Relaxed crystal structures

TiTa2VC4 (I4/mmm), relaxed in r2SCAN:
{"group": "I4/mmm", "cell": {"a": 4.381, "c": 8.72}, "sites": [["Ti", "2a", 0, 0, 0], ["V", "2b", 0, 0, 0.5], ["Ta", "4d", 0, 0.5, 0.25], ["C", "4c", 0, 0.5, 0], ["C", "4e", 0, 0, 0.2485]]}

Ti2TaVC4 (I4/mmm), relaxed in r2SCAN:
{"group": "I4/mmm", "cell": {"a": 4.331, "c": 8.621}, "sites": [["Ta", "2a", 0, 0, 0], ["V", "2b", 0, 0, 0.5], ["Ti", "4d", 0, 0.5, 0.25], ["C", "4c", 0, 0.5, 0], ["C", "4e", 0, 0, 0.2527]]}

Ti2VWC4 (I4/mmm), relaxed in r2SCAN:
{"group": "I4/mmm", "cell": {"a": 4.29, "c": 8.548}, "sites": [["W", "2a", 0, 0, 0], ["V", "2b", 0, 0, 0.5], ["Ti", "4d", 0, 0.5, 0.25], ["C", "4c", 0, 0.5, 0], ["C", "4e", 0, 0, 0.2528]]}

Ti2Ta2VC5 (I4/mmm), relaxed in r2SCAN:
{"group": "I4/mmm", "cell": {"a": 3.091, "c": 21.681}, "sites": [["V", "2a", 0, 0, 0], ["Ta", "4e", 0, 0, 0.1949], ["Ti", "4e", 0, 0, 0.4052], ["C", "2b", 0, 0, 0.5], ["C", "4e", 0, 0, 0.0964], ["C", "4e", 0, 0, 0.3016]]}

Ti2VMoC4 (I4/mmm), relaxed in r2SCAN:
{"group": "I4/mmm", "cell": {"a": 4.291, "c": 8.541}, "sites": [["Mo", "2a", 0, 0, 0], ["V", "2b", 0, 0, 0.5], ["Ti", "4d", 0, 0.5, 0.25], ["C", "4c", 0, 0.5, 0], ["C", "4e", 0, 0, 0.2554]]}

Ti3VC2N2 (I4/mmm), relaxed in r2SCAN:
{"group": "I4/mmm", "cell": {"a": 4.225, "c": 8.512}, "sites": [["V", "2a", 0, 0, 0], ["Ti", "2b", 0, 0, 0.5], ["Ti", "4d", 0, 0.5, 0.25], ["C", "4c", 0, 0.5, 0], ["N", "4e", 0, 0, 0.2515]]}

TiTaV2C4 (I4/mmm), relaxed in r2SCAN:
{"group": "I4/mmm", "cell": {"a": 4.289, "c": 8.558}, "sites": [["Ta", "2a", 0, 0, 0], ["Ti", "2b", 0, 0, 0.5], ["V", "4d", 0, 0.5, 0.25], ["C", "4c", 0, 0.5, 0], ["C", "4e", 0, 0, 0.2524]]}
